Relaxed surfaces of In2O3 (R-3c)

Miller indices refer to the conventional cell with roughly a = 5.5 Å, c = 14.6 Å. A slab's termination, or an adsorbate's site, needn't be the most stable one. Unless it was free, the lattice is the bulk crystal's, which may come from another functional.

A (0001) slab (12 In and 18 O atoms), relaxed in r2SCAN:
30
Lattice="5.5079 0 0 -2.7539 4.77 0 0 0 28.2082" pbc="T T F"
In 0 0 7.884
O 1.98 0.101 8.004
O 4.43 1.664 8.004
O 1.852 3.005 8.004
In 0 3.18 8.944
In 2.754 1.59 9.389
O 0.836 1.726 10.436
O -1.677 3.183 10.436
O 0.841 4.631 10.436
In 0 0 11.379
In 0 3.18 11.992
O -0.803 1.426 12.901
O 1.921 3.361 12.901
O -1.118 4.753 12.901
In 2.754 1.59 13.731
In 0 0 14.478
O 3.557 0.164 15.307
O 1.118 1.607 15.307
O 3.587 2.998 15.307
In 0 3.18 16.216
In 2.754 1.59 16.829
O -0.841 1.729 17.772
O 1.677 3.177 17.772
O -0.836 4.634 17.772
In 0 0 18.82
In 0 3.18 19.264
O 0.774 1.489 20.204
O -1.852 3.355 20.204
O 1.078 4.696 20.204
In 2.754 1.59 20.324

A (01-12) slab (12 In and 18 O atoms), relaxed in r2SCAN:
30
Lattice="5.5079 0 0 0 5.8022 0 0 0 24.6863" pbc="T T F"
O 1.927 0.796 7.203
O 0.827 3.697 7.203
In 0.123 1.738 7.569
In 2.631 4.639 7.569
O 4.392 0.122 8.232
O 3.869 3.023 8.232
In 2.771 1.423 9.159
In 5.491 4.324 9.159
O 0.824 2.235 9.584
O 1.93 5.136 9.584
O 3.581 1.2 11.13
O 4.681 4.102 11.13
In 0.001 2.025 11.509
In 2.753 4.926 11.509
O 1.127 0.43 12.343
O 1.627 3.331 12.343
In 2.753 1.736 13.178
In 0.001 4.637 13.178
O 4.681 2.561 13.556
O 3.581 5.462 13.556
O 1.93 1.526 15.103
O 0.824 4.427 15.103
In 5.491 2.338 15.527
In 2.771 5.239 15.527
O 4.392 0.739 16.454
O 3.869 3.64 16.454
In 2.631 2.023 17.117
In 0.123 4.924 17.117
O 1.927 0.064 17.483
O 0.827 2.965 17.483

A (10-14) slab (16 In and 24 O atoms), relaxed in r2SCAN:
40
Lattice="5.5079 0 0 0 8.0001 0 0 0 25.9145" pbc="T T F"
O 3.827 1.976 7.259
O 4.774 7.127 8.045
O 0.796 3.403 8.086
In 5.391 1.291 8.307
In 5.444 5.173 8.538
In 2.712 2.869 8.694
In 2.883 7.046 8.929
O 1.779 0.808 9.111
O 3.455 4.883 9.126
O 1.169 6.033 10.027
O 4.336 1.952 10.116
O 1.909 3.093 10.921
O 3.563 7.149 10.971
In 2.744 1.102 11.345
In 2.743 5.004 11.265
In 5.491 2.718 11.719
In 0.019 6.752 11.701
O 4.699 4.675 12.038
O 0.823 0.667 12.123
O 1.631 5.767 12.909
O 3.877 1.817 13.006
O 4.685 6.917 13.791
O 0.809 2.909 13.876
In 5.489 0.833 14.213
In 0.017 4.866 14.196
In 2.765 2.581 14.65
In 2.764 6.482 14.569
O 1.945 0.436 14.944
O 3.599 4.491 14.994
O 1.172 5.632 15.798
O 4.339 1.551 15.887
O 2.053 2.701 16.789
O 3.729 6.776 16.804
In 2.625 0.538 16.985
In 2.796 4.715 17.22
In 0.064 2.411 17.377
In 0.117 6.293 17.607
O 4.712 4.181 17.829
O 0.734 0.457 17.869
O 1.681 5.609 18.655

A (11-20) slab (16 In and 24 O atoms), relaxed in r2SCAN:
40
Lattice="5.8022 0 0 0.5736 7.9795 0 0 0 24.8424" pbc="T T F"
O 3.331 5.985 7.199
O 0.879 0.828 7.558
O 5.21 3.161 7.558
In 4.741 1.182 8.345
In 1.348 2.808 8.345
In 4.78 5.075 8.26
In 1.883 6.894 8.26
O 1.18 4.836 9.003
O 5.483 7.133 9.003
O 3.045 1.995 9.327
O 0.143 1.995 10.046
O 4.082 4.801 10.262
O 2.581 7.168 10.262
In 2.001 5.148 11.001
In 4.661 6.821 11.001
In 1.757 1.116 11.077
In 4.332 2.874 11.077
O 3.834 0.808 11.819
O 2.255 3.181 11.819
O 0.43 5.985 12.144
O 3.331 5.985 12.699
O 0.932 0.808 13.023
O 5.157 3.181 13.023
In 4.658 1.116 13.765
In 1.431 2.874 13.765
In 4.903 5.148 13.842
In 1.76 6.821 13.842
O 1.181 4.801 14.58
O 5.482 7.168 14.58
O 3.045 1.995 14.796
O 0.143 1.995 15.515
O 4.081 4.836 15.84
O 2.582 7.133 15.84
In 1.84 1.182 16.498
In 4.249 2.808 16.498
In 1.879 5.075 16.582
In 4.784 6.894 16.582
O 3.78 0.828 17.284
O 2.309 3.161 17.284
O 0.43 5.985 17.643
